Relaxed structures: Fm-3m ScS(100) on Pnma NiGe(001)

4 cells of ScS(100) on 3 of NiGe(001), with [001] along [100]; the film is strained by +2.1% and −1.3% in the plane and +0.1% along its normal. The learned potential PET-MAD placed the film on the substrate, for up to three pairs of terminations. DFT then relaxed up to 6 Å on each side of the interface, with the rest of the substrate held and the rest of the film rigid, and the same atoms of each slab alone.

The interface (24 Ge, 24 Ni, 20 S and 20 Sc atoms), relaxed in r2SCAN+rVV10:
88
Lattice="0 5.3152 0 -10.2771 0 0 0 0 38.4" pbc="T T F"
Ge -9.416 1.619 7.525
Ge -5.99 1.619 7.525
Ge -2.564 1.619 7.525
Ni -7.705 0.124 8.075
Ni -4.279 0.124 8.075
Ni -0.854 0.124 8.075
Ni -7.705 2.711 8.655
Ni -4.279 2.711 8.655
Ni -0.854 2.711 8.655
Ge -9.418 4.287 9.178
Ge -5.992 4.287 9.178
Ge -2.566 4.287 9.178
Ge -7.705 1.052 10.284
Ge -4.279 1.052 10.284
Ge -0.853 1.052 10.284
Ni -9.419 2.647 10.854
Ni -5.994 2.647 10.854
Ni -2.568 2.647 10.854
Ni -9.418 5.281 11.503
Ni -5.992 5.281 11.503
Ni -2.567 5.281 11.503
Ge -7.707 3.677 12.136
Ge -4.281 3.677 12.136
Ge -0.856 3.677 12.136
Ge -9.425 1.634 13.122
Ge -6.007 1.623 13.127
Ge -2.571 1.628 13.123
Ni -4.279 0.017 13.739
Ni -7.732 0.019 13.77
Ni -0.851 0.016 13.774
Ni -4.292 2.649 14.385
Ni -7.717 2.678 14.399
Ni -0.863 2.671 14.393
Ge -2.594 4.248 15.009
Ge -5.989 4.279 15.005
Ge -9.425 4.278 15.077
Ge -0.848 0.97 16.033
Ge -7.743 1.061 16.079
Ge -4.284 1.08 16.121
Ni -9.523 2.598 16.646
Ni -6.028 2.615 16.649
Ni -2.463 2.595 16.681
Ni -2.624 5.225 17.192
Ni -6.023 5.277 17.212
Ni -9.376 5.288 17.324
Ge -4.282 3.628 17.815
Ge -7.737 3.706 17.835
Ge -0.841 3.834 17.941
Sc -1.114 1.226 18.959
Sc -6.73 1.477 19.331
Sc -9.306 4.09 20.144
S -4.271 1.632 20.434
Sc -4.161 4.37 20.441
S -9.21 1.504 20.454
S -6.724 4.293 20.543
S -1.596 4.445 20.593
Sc -9.318 1.578 23.027
Sc -4.188 1.617 22.978
S -9.312 4.238 23.02
S -6.753 1.6 23.081
S -1.612 1.617 23.08
Sc -6.739 4.255 23.06
S -4.176 4.267 23.075
Sc -1.609 4.264 23.065
S -9.317 1.602 25.68
Sc -6.748 1.602 25.68
S -4.179 1.602 25.68
Sc -1.609 1.602 25.68
Sc -9.317 4.259 25.68
S -6.748 4.259 25.68
Sc -4.179 4.259 25.68
S -1.609 4.259 25.68
S -6.751 1.595 28.221
S -1.612 1.595 28.221
S -9.32 4.253 28.221
S -4.182 4.253 28.221
Sc -9.319 1.596 28.303
Sc -4.18 1.596 28.303
Sc -6.75 4.254 28.303
Sc -1.611 4.254 28.303
Sc -6.752 1.598 30.68
Sc -1.613 1.598 30.68
Sc -9.321 4.256 30.68
Sc -4.182 4.256 30.68
S -9.321 1.598 30.984
S -4.183 1.598 30.984
S -6.752 4.255 30.984
S -1.613 4.255 30.984

The strained slab of Fm-3m ScS(100) alone (20 S and 20 Sc atoms), relaxed in r2SCAN+rVV10:
40
Lattice="0 5.3152 0 -10.2771 0 0 0 0 24" pbc="T T F"
S -9.341 1.547 6.652
S -4.203 1.547 6.652
S -6.772 4.205 6.652
S -1.634 4.205 6.652
Sc -6.772 1.547 6.99
Sc -1.634 1.547 6.99
Sc -9.341 4.205 6.99
Sc -4.203 4.205 6.99
Sc -9.34 1.547 9.341
Sc -4.202 1.547 9.341
Sc -6.771 4.204 9.341
Sc -1.633 4.204 9.341
S -6.771 1.547 9.458
S -1.633 1.547 9.458
S -9.34 4.205 9.458
S -4.202 4.205 9.458
S -9.339 1.551 12.003
Sc -6.77 1.551 12.003
S -4.201 1.551 12.003
Sc -1.632 1.551 12.003
Sc -9.339 4.208 12.003
S -6.77 4.208 12.003
Sc -4.201 4.208 12.003
S -1.632 4.208 12.003
S -6.773 1.544 14.544
S -1.635 1.544 14.544
S -9.342 4.202 14.544
S -4.204 4.202 14.544
Sc -9.341 1.545 14.626
Sc -4.202 1.545 14.626
Sc -6.772 4.203 14.626
Sc -1.633 4.203 14.626
Sc -6.774 1.547 17.003
Sc -1.635 1.547 17.003
Sc -9.343 4.205 17.003
Sc -4.205 4.205 17.003
S -9.343 1.547 17.307
S -4.205 1.547 17.307
S -6.774 4.204 17.307
S -1.635 4.204 17.307
